Relaxed structures from a DFT study of a free-standing (111) film of 3 cation layers cut from polar orthorhombic (Pca21) HfO2; polar axis c, 1×2 cell, with 1 × (O²⁻ added on the positive face and O²⁻ taken off on the negative face) per 90 Å² cell

They can include metastable forms, forms that only their symmetry keeps from distorting, and reference structures, such as a clean host or a free molecule. Many lattices were held, and may come from another functional. Learned potentials proposed many of the starting structures, and made any amorphous part.

A film (24 Hf and 48 O atoms), relaxed in r2SCAN+rVV10:
72
Lattice="7.1084 0 0 7.0753 12.638 0 0 0 22.2" pbc="T T F"
O 5.436 4.541 6.981
O 1.03 0 7.293
O 8.669 5.503 7.29
O 6.898 9.136 7.348
O 12.184 11.992 7.392
O 3.601 2.395 7.472
O 3.924 6.73 7.502
Hf 3.622 4.709 7.944
O 10.371 9.039 7.96
Hf 6.981 11.14 8.044
O 6.913 2.436 8.106
Hf 6.941 4.578 8.201
Hf 8.988 7.37 8.167
Hf 5.323 8.082 8.187
Hf 5.178 1.306 8.29
Hf 1.818 1.613 8.251
Hf 10.745 10.933 8.541
O 6.861 6.673 8.678
O 3.362 0.294 8.996
O 9.118 3.601 9.045
O 12.508 10.004 9.156
O 8.659 10.832 9.181
O 4.966 4.678 9.432
O 6.375 0.004 9.482
O 9.697 6.232 9.588
O 8.214 8.297 10.043
O 4.679 2.039 10.196
O 5.064 7.695 10.212
O 1.58 1.378 10.3
O 7.161 4.569 10.474
O 10.734 10.899 10.633
Hf 7.005 6.735 10.849
Hf 3.465 0.466 11.086
Hf 8.778 3.361 11.124
Hf 8.818 9.941 11.056
Hf 5.323 3.705 11.221
Hf 7.157 0.207 11.326
Hf 10.598 6.527 11.346
Hf 12.307 9.589 11.268
O 6.886 10.748 11.333
O 3.355 4.447 11.502
O 6.885 2.245 11.817
O 10.43 8.6 11.837
O 8.975 12.059 11.999
O 5.164 0.043 12.135
O 5.44 5.831 12.06
O 8.541 6.343 12.076
O 6.531 8.283 12.238
O 2.989 2.03 12.355
O 8.206 3.923 13.057
O 8.641 9.795 13.122
O 11.91 10.17 13.282
O 5.26 3.569 13.364
O 10.511 6.642 13.489
O 7.237 0.323 13.569
Hf 7.037 2.382 13.93
Hf 8.72 5.618 14.03
Hf 10.386 8.741 14.018
Hf 5.034 5.528 14.106
Hf 8.784 11.539 14.143
Hf 12.415 12.116 14.071
Hf 6.84 8.83 14.154
O 3.372 0.102 14.291
Hf 3.461 2.35 14.268
O 8.455 7.706 14.628
O 5.186 7.831 14.716
O 3.316 4.478 14.797
O 6.869 5.381 14.839
O 5.344 1.511 14.857
O 6.862 10.794 14.856
O 1.607 2.166 14.992
O 9.902 10.244 15.219

A film (24 Hf and 48 O atoms), relaxed in r2SCAN+rVV10:
72
Lattice="7.1084 0 0 7.0753 12.638 0 0 0 22.2" pbc="T T F"
O 9.108 6.272 7.019
O 8.044 12.472 7.023
O 2.952 1.876 7.148
O 4.962 6.166 7.421
O 7.062 8.925 7.383
O 12.19 12.02 7.396
O 4.639 3.652 7.522
O 10.615 8.855 7.797
Hf 4.704 1.593 8.005
O 6.762 2.522 7.983
Hf 6.981 11.155 7.975
Hf 3.193 5.059 8.083
Hf 1.369 1.41 8.202
Hf 8.746 7.845 8.153
Hf 5.42 7.955 8.161
Hf 6.235 4.595 8.375
Hf 10.819 10.891 8.462
O 7.035 6.543 8.784
O 8.771 10.521 8.925
O 3.282 0.21 8.988
O 9.008 3.803 9.015
O 12.576 10.014 9.096
O 6.882 0.044 9.324
O 9.841 6.601 9.424
O 4.722 4.938 9.69
O 4.635 2.093 10.008
O 5.136 7.71 10.19
O 8.05 8.353 10.152
O 1.626 1.514 10.363
O 6.929 4.451 10.461
O 10.761 10.876 10.561
Hf 6.958 6.699 10.89
Hf 3.479 0.499 11.004
Hf 8.861 9.972 11.015
Hf 8.647 3.445 11.064
Hf 12.353 9.602 11.211
Hf 7.192 0.243 11.285
Hf 5.113 3.628 11.341
Hf 10.659 6.519 11.26
O 6.923 10.772 11.267
O 3.221 4.491 11.547
O 6.78 2.226 11.83
O 10.429 8.592 11.757
O 9.004 12.084 11.913
O 5.197 0.007 12.013
O 8.552 6.267 11.973
O 5.422 5.805 12.115
O 3.288 2.124 12.294
O 6.47 8.263 12.28
O 8.177 3.885 13.051
O 8.649 9.803 13.064
O 11.888 10.175 13.225
O 10.506 6.667 13.43
O 7.253 0.304 13.527
O 5.274 3.602 13.464
Hf 7.038 2.355 13.924
Hf 8.738 5.611 13.969
Hf 10.377 8.741 13.956
Hf 12.423 12.094 13.975
Hf 5.028 5.596 14.146
Hf 8.796 11.532 14.103
O 3.387 0.091 14.192
Hf 6.835 8.812 14.158
Hf 3.51 2.35 14.256
O 8.477 7.713 14.572
O 5.161 7.839 14.737
O 5.354 1.464 14.836
O 3.291 4.51 14.787
O 6.896 5.465 14.804
O 6.856 10.785 14.805
O 1.638 2.118 14.933
O 9.886 10.241 15.181

A film (24 Hf and 48 O atoms), relaxed in r2SCAN+rVV10:
72
Lattice="7.1084 0 0 7.0753 12.638 0 0 0 22.3" pbc="T T F"
O 12.125 9.833 7.018
O 7.995 12.411 7.096
O 3.864 2.875 7.404
O 8.663 5.555 7.41
O 4.438 6.388 7.375
O 12.212 12.238 7.532
O 7.259 8.802 7.581
O 6.826 2.534 7.925
Hf 6.807 10.926 7.868
Hf 3.468 4.778 8.127
Hf 5.245 8.077 8.115
Hf 4.985 1.505 8.275
Hf 8.687 7.537 8.326
Hf 1.231 1.155 8.43
O 10.315 8.786 8.378
Hf 10.831 10.842 8.381
Hf 7.257 4.504 8.559
O 3.211 0.336 8.89
O 6.87 6.54 8.916
O 8.978 3.531 9.128
O 8.59 10.773 9.102
O 5.163 4.43 9.274
O 12.623 10.123 9.324
O 6.751 0.25 9.378
O 9.819 6.22 9.563
O 4.663 1.977 10.248
O 8.172 8.265 10.231
O 5.054 7.741 10.253
O 1.605 1.372 10.499
O 10.714 10.95 10.564
O 7.2 4.553 10.658
Hf 3.44 0.427 11.039
Hf 6.919 6.769 10.998
Hf 8.827 10.022 11.019
Hf 8.827 3.313 11.288
Hf 5.311 3.682 11.262
Hf 12.28 9.63 11.299
Hf 7.155 0.204 11.419
O 3.379 4.453 11.418
Hf 10.564 6.611 11.367
O 6.894 10.797 11.404
O 6.84 2.256 11.899
O 10.413 8.656 11.865
O 5.145 0.026 12.141
O 5.365 5.823 12.081
O 8.532 6.335 12.142
O 8.993 12.049 12.062
O 6.441 8.31 12.341
O 3.065 2.029 12.422
O 8.615 9.789 13.147
O 8.269 3.894 13.166
O 11.841 10.22 13.337
O 5.254 3.603 13.417
O 10.502 6.672 13.526
O 7.222 0.34 13.62
Hf 7.011 2.389 14.013
Hf 8.721 5.651 14.098
Hf 10.363 8.771 14.055
Hf 12.379 12.122 14.093
Hf 5.006 5.551 14.16
Hf 6.832 8.842 14.232
Hf 8.764 11.527 14.187
Hf 3.44 2.347 14.345
O 3.354 0.105 14.371
O 8.444 7.711 14.701
O 5.164 7.858 14.788
O 5.323 1.528 14.913
O 3.314 4.511 14.87
O 6.856 5.402 14.861
O 6.833 10.81 14.897
O 1.585 2.153 15.071
O 9.846 10.238 15.282

A film (24 Hf and 48 O atoms), relaxed in r2SCAN+rVV10:
72
Lattice="7.1084 0 0 7.0753 12.638 0 0 0 22.3" pbc="T T F"
O 8.999 10.887 6.998
O 3.354 2.819 7.424
O 8.621 5.65 7.443
O 4.512 6.326 7.362
O 12.241 11.825 7.352
O 7.14 8.729 7.489
O 0.407 0.416 7.572
O 6.82 2.716 8.017
Hf 7.176 11.023 7.954
Hf 3.424 4.819 8.134
O 10.433 8.778 8.152
Hf 10.495 10.92 8.231
Hf 5.468 1.065 8.25
Hf 1.806 1.761 8.268
Hf 8.701 7.604 8.299
Hf 5.332 7.95 8.283
Hf 7.163 4.602 8.612
O 3.366 0.367 8.749
O 6.862 6.622 8.995
O 5.582 9.913 9.108
O 8.943 3.686 9.223
O 5.092 4.516 9.287
O 8.52 11.034 9.436
O 9.839 6.308 9.55
O 13.245 12.613 9.689
O 4.657 2.031 10.155
O 8.215 8.342 10.203
O 1.607 1.364 10.304
O 5.038 7.697 10.309
O 10.756 10.922 10.51
O 7.144 4.573 10.695
Hf 3.542 0.424 10.941
Hf 6.947 6.795 11.082
Hf 5.264 3.646 11.216
Hf 12.313 9.668 11.182
Hf 8.887 10.021 11.178
Hf 8.796 3.29 11.319
Hf 7.191 0.169 11.405
O 3.354 4.468 11.441
Hf 10.573 6.6 11.405
O 6.891 10.762 11.513
O 6.899 2.227 11.875
O 10.454 8.66 11.893
O 5.368 5.841 12.113
O 9.071 12.07 12.073
O 5.137 0.073 12.186
O 8.556 6.352 12.171
O 6.463 8.329 12.344
O 3.045 2.001 12.36
O 8.264 3.907 13.174
O 8.649 9.802 13.213
O 11.853 10.235 13.321
O 5.24 3.569 13.375
O 7.236 0.32 13.6
O 10.517 6.676 13.574
Hf 7.018 2.368 13.996
Hf 8.731 5.655 14.139
Hf 10.45 8.795 14.091
Hf 12.395 12.109 14.098
Hf 5.011 5.504 14.155
Hf 6.85 8.865 14.242
Hf 8.799 11.563 14.216
Hf 3.455 2.316 14.304
O 3.376 0.131 14.409
O 8.431 7.701 14.718
O 5.182 7.903 14.816
O 5.348 1.537 14.913
O 3.316 4.481 14.867
O 6.85 5.371 14.874
O 6.862 10.824 14.921
O 1.598 2.126 15.035
O 9.905 10.267 15.302

A film (24 Hf and 48 O atoms), relaxed in r2SCAN+rVV10:
72
Lattice="7.1084 0 0 7.0753 12.638 0 0 0 22.3" pbc="T T F"
O 8.193 3.356 6.979
O 4.609 6.307 7.327
O 0.871 0.116 7.414
O 8.772 5.875 7.422
O 12.177 11.927 7.434
O 7.076 8.846 7.566
O 3.683 2.606 7.665
O 10.457 8.853 7.983
Hf 1.658 1.847 8.13
Hf 3.426 4.854 8.108
Hf 6.949 11.217 8.198
Hf 8.7 7.681 8.318
Hf 5.349 7.889 8.274
Hf 5.075 1.32 8.427
Hf 7.281 4.486 8.409
Hf 10.779 10.864 8.577
O 6.711 2.469 8.682
O 6.906 6.56 8.935
O 3.345 0.236 9.01
O 8.698 10.688 9.148
O 12.524 9.957 9.183
O 9.054 3.806 9.29
O 5.062 4.517 9.281
O 9.962 6.413 9.523
O 13.389 12.569 9.59
O 1.563 1.41 10.333
O 4.563 1.999 10.333
O 5.099 7.703 10.327
O 8.181 8.285 10.263
O 7.156 4.583 10.668
O 10.736 10.883 10.675
Hf 6.954 6.713 11.04
Hf 3.404 0.446 11.097
Hf 5.308 3.695 11.187
Hf 8.844 9.974 11.174
Hf 8.764 3.315 11.307
Hf 12.32 9.594 11.34
Hf 7.136 0.239 11.4
Hf 10.575 6.559 11.421
O 6.895 10.739 11.378
O 3.363 4.458 11.502
O 6.854 2.249 11.906
O 10.423 8.611 11.93
O 5.378 5.813 12.122
O 8.943 12.044 12.052
O 5.125 0.045 12.192
O 8.569 6.331 12.175
O 6.462 8.273 12.409
O 2.914 1.993 12.459
O 8.21 3.911 13.206
O 8.613 9.792 13.213
O 11.854 10.211 13.34
O 5.219 3.546 13.405
O 7.206 0.318 13.624
O 10.528 6.645 13.617
Hf 6.992 2.361 14.022
Hf 8.719 5.637 14.146
Hf 10.404 8.756 14.137
Hf 12.373 12.114 14.119
Hf 4.994 5.444 14.162
Hf 8.748 11.534 14.234
Hf 6.827 8.829 14.303
O 3.335 0.097 14.379
Hf 3.404 2.314 14.36
O 8.453 7.701 14.747
O 5.308 1.51 14.939
O 3.284 4.449 14.9
O 6.827 5.422 14.893
O 5.131 7.966 14.897
O 6.832 10.81 14.939
O 1.555 2.12 15.099
O 9.856 10.255 15.321

A film (24 Hf and 48 O atoms), relaxed in r2SCAN+rVV10:
72
Lattice="7.1084 0 0 7.0753 12.638 0 0 0 22.2" pbc="T T F"
O 9.338 6.502 6.995
O 8.315 4.071 7.334
O 12.215 11.971 7.331
O 0.917 0.282 7.406
O 5.066 5.976 7.359
O 7.076 8.848 7.386
O 3.519 2.497 7.468
O 10.668 8.868 7.843
Hf 3.064 4.976 8.028
Hf 5.449 7.895 8.124
Hf 7.02 11.37 8.115
Hf 1.565 2.118 8.157
O 6.545 2.585 8.237
Hf 8.791 7.914 8.178
Hf 4.953 1.328 8.279
Hf 6.52 4.704 8.264
Hf 10.878 10.869 8.498
O 7.101 6.606 8.802
O 8.78 10.563 8.914
O 3.36 0.193 8.989
O 12.634 9.98 9.102
O 2.252 3.67 9.433
O 4.783 4.518 9.353
O 6.332 0.006 9.492
O 9.827 6.438 9.456
O 1.495 1.426 10.244
O 4.622 1.992 10.234
O 5.144 7.661 10.163
O 8.157 8.351 10.217
O 7.052 4.546 10.433
O 10.77 10.869 10.588
Hf 7.017 6.719 10.923
Hf 3.423 0.472 11.024
Hf 8.876 9.997 11.078
Hf 5.233 3.688 11.198
Hf 12.37 9.575 11.213
Hf 7.129 0.264 11.325
Hf 8.728 3.348 11.267
Hf 10.606 6.539 11.323
O 6.925 10.773 11.265
O 3.343 4.501 11.642
O 10.465 8.6 11.805
O 6.838 2.269 11.867
O 5.429 5.824 12.046
O 8.954 12.071 11.952
O 5.126 0.053 12.114
O 8.573 6.298 12.072
O 6.473 8.266 12.3
O 2.933 2.029 12.368
O 8.645 9.8 13.1
O 8.144 3.942 13.173
O 11.899 10.203 13.23
O 5.226 3.557 13.402
O 10.528 6.676 13.504
O 7.208 0.318 13.55
Hf 6.992 2.359 13.977
Hf 10.428 8.768 14.015
Hf 12.376 12.105 14.037
Hf 5.003 5.496 14.088
Hf 8.728 5.657 14.071
Hf 8.764 11.539 14.134
Hf 6.833 8.827 14.195
O 3.341 0.112 14.268
Hf 3.422 2.336 14.287
O 8.476 7.732 14.641
O 3.277 4.489 14.832
O 6.829 5.507 14.828
O 5.142 7.954 14.791
O 6.854 10.799 14.845
O 5.308 1.495 14.882
O 1.576 2.127 15.024
O 9.9 10.276 15.205
